Relaxed surfaces of Cd2SbAs (Pca21)

Miller indices refer to the conventional cell with roughly a = 6.2 Å, b = 8.3 Å, c = 8.1 Å. A slab's termination, or an adsorbate's site, needn't be the most stable one. Unless it was free, the lattice is the bulk crystal's, which may come from another functional.

A (010) slab (8 As, 16 Cd and 8 Sb atoms), relaxed in r2SCAN+rVV10:
32
Lattice="6.2457 0 0 0 8.0351 0 0 0 29.0119" pbc="T T F"
Sb 3.871 3.563 7.268
Sb 5.498 7.581 7.268
Cd 3.094 1.029 7.994
Cd 0.029 5.046 7.994
As 0.803 0.508 9.194
As 2.32 4.525 9.194
Cd 5.645 2.685 9.521
Cd 3.723 6.703 9.521
Cd 2.81 2.86 11.203
Cd 0.313 6.877 11.203
As 4.012 0.496 11.523
As 5.356 4.514 11.523
Sb 0.828 3.412 13.203
Sb 2.295 7.429 13.203
Cd 5.848 0.91 13.448
Cd 3.52 4.928 13.448
Cd 2.726 0.91 15.564
Cd 0.397 4.928 15.564
Sb 3.95 3.412 15.809
Sb 5.418 7.429 15.809
As 0.889 0.496 17.489
As 2.233 4.514 17.489
Cd 5.933 2.86 17.809
Cd 3.436 6.877 17.809
Cd 2.522 2.685 19.491
Cd 0.6 6.703 19.491
As 3.926 0.508 19.817
As 5.442 4.525 19.817
Cd 6.217 1.029 21.018
Cd 3.152 5.046 21.018
Sb 0.748 3.563 21.744
Sb 2.375 7.581 21.744

A (010) slab (8 As, 16 Cd and 8 Sb atoms), relaxed in r2SCAN+rVV10:
32
Lattice="6.2457 0 0 0 8.0351 0 0 0 29.243" pbc="T T F"
As 3.94 0.368 7.375
As 5.429 4.386 7.375
Cd 3.288 2.816 7.85
Cd 6.081 6.834 7.85
Sb 0.841 3.357 9.148
Sb 2.281 7.374 9.148
Cd 5.519 1.092 9.545
Cd 3.849 5.109 9.545
Cd 2.568 0.984 11.415
Cd 0.555 5.001 11.415
Sb 4.006 3.376 11.793
Sb 5.363 7.393 11.793
As 0.839 0.495 13.439
As 2.284 4.512 13.439
Cd 6.129 2.962 13.703
Cd 3.239 6.979 13.703
Cd 3.006 2.962 15.54
Cd 0.116 6.979 15.54
As 3.962 0.495 15.804
As 5.407 4.512 15.804
Sb 0.883 3.376 17.45
Sb 2.24 7.393 17.45
Cd 5.691 0.984 17.828
Cd 3.678 5.001 17.828
Cd 2.396 1.092 19.698
Cd 0.727 5.109 19.698
Sb 3.964 3.357 20.095
Sb 5.404 7.374 20.095
Cd 0.165 2.816 21.393
Cd 2.958 6.834 21.393
As 0.817 0.368 21.868
As 2.306 4.386 21.868

A (100) slab (8 As, 16 Cd and 8 Sb atoms), relaxed in r2SCAN+rVV10:
32
Lattice="8.0351 0 0 0 8.3187 0 0 0 25.4824" pbc="T T F"
Sb 7.381 6.942 6.851
As 4.493 3.069 6.963
Cd 0.967 0.586 7.905
Cd 2.841 4.695 8.118
Cd 6.577 3.519 8.455
Cd 5.227 7.443 8.544
Sb 3.49 1.399 8.767
As 0.423 5.444 8.787
Sb 7.425 1.401 10.309
As 4.51 5.448 10.307
Cd 0.873 7.274 10.766
Cd 3.009 3.235 11.026
Cd 6.923 5.04 11.363
Cd 4.976 1.005 11.604
As 0.542 3.019 12.051
Sb 3.367 7.055 12.058
As 4.56 3.019 13.431
Sb 7.385 7.055 13.424
Cd 0.959 1.005 13.879
Cd 2.906 5.04 14.119
Cd 7.027 3.235 14.457
Cd 4.89 7.274 14.716
Sb 3.407 1.401 15.173
As 0.493 5.448 15.175
Sb 7.508 1.399 16.715
As 4.441 5.444 16.695
Cd 1.209 7.443 16.938
Cd 2.559 3.519 17.028
Cd 6.859 4.695 17.365
Cd 4.985 0.586 17.577
As 0.475 3.069 18.52
Sb 3.364 6.942 18.632

A (001) slab (8 As, 16 Cd and 8 Sb atoms), relaxed in r2SCAN+rVV10 with the first 16 atoms held:
32
Lattice="6.2457 0 0 0 8.3187 0 0 0 28.4399" pbc="T T F"
Cd 0.136 3.272 11.208
Cd 3.259 5.047 11.208
Sb 2.256 1.317 11.653
Sb 5.379 7.001 11.653
As 3.97 2.972 12.779
As 0.848 5.347 12.779
Cd 5.804 1.003 13.215
Cd 2.681 7.316 13.215
Cd 2.986 3.272 15.225
Cd 6.109 5.047 15.225
Sb 0.867 1.317 15.67
Sb 3.99 7.001 15.67
As 5.398 2.972 16.797
As 2.275 5.347 16.797
Cd 3.565 1.003 17.232
Cd 0.442 7.316 17.232
Sb 0.708 1.343 7.267
Sb 3.831 6.976 7.267
Cd 2.715 3.084 8.044
Cd 5.838 5.235 8.044
As 5.329 2.777 8.81
As 2.206 5.542 8.81
Cd 3.63 0.571 9.279
Cd 0.507 7.748 9.279
Cd 0.013 3.611 19.228
Cd 3.135 4.708 19.228
Sb 2.295 1.523 19.709
Sb 5.418 6.796 19.709
Cd 5.725 1.085 20.548
Cd 2.602 7.234 20.548
As 4.026 2.997 21.086
As 0.903 5.322 21.086

A (111) slab (12 As, 24 Cd and 12 Sb atoms), relaxed in r2SCAN+rVV10 with the first 18 atoms held:
48
Lattice="10.177 0 0 3.833 9.6704 0 0 0 26.9204" pbc="T T F"
Cd 6.233 4.466 11.247
Cd 11.154 4.356 11.432
Cd 7.462 1.653 11.542
Cd 4.833 8.697 12.04
Sb 10.204 1.682 12.11
Cd 9.379 8.341 12.64
As 7.91 6.045 12.651
Sb 12.121 7.829 12.887
Sb 4.052 0.984 13.287
As 5.993 2.745 13.561
As 11.958 5.363 13.802
Sb 5.968 7.131 14.065
Cd 4.316 4.735 14.272
Cd 9.237 4.626 14.458
As 10.042 2.063 14.712
Cd 13.093 9.165 15.183
Cd 2.4 1.952 15.489
Cd 7.321 1.842 15.674
Sb 3.683 4.276 7.639
Cd 11.545 5.858 7.895
Cd 5.971 5.688 8.198
As 11.88 8.546 8.232
Cd 4.589 1.694 8.295
Sb 1.944 0.644 8.395
Cd 9.389 1.15 8.604
Sb 7.818 3.526 8.919
As 9.639 5.296 9.518
As 5.678 7.963 9.568
Sb 9.971 9.56 9.74
Cd 8.177 7.385 10.127
Cd 2.968 7.249 10.21
As 3.649 4.565 10.344
Cd 2.774 1.912 10.878
Cd 7.468 8.903 15.676
Cd 11.128 5.979 16.364
Sb 10.236 8.765 16.366
Cd 5.539 5.718 16.785
As 3.947 3.579 17.013
Sb 8.237 5.228 17.146
Sb 4.237 8.098 17.382
As 2.284 0.177 17.906
Cd 10.675 2.277 18.059
As 8.099 2.798 18.116
Cd 5.568 1.92 18.281
Cd 7.931 7.713 18.544
Sb 2.055 4.607 18.585
Cd 12.185 7.594 18.912
As 10.046 9.122 19.076
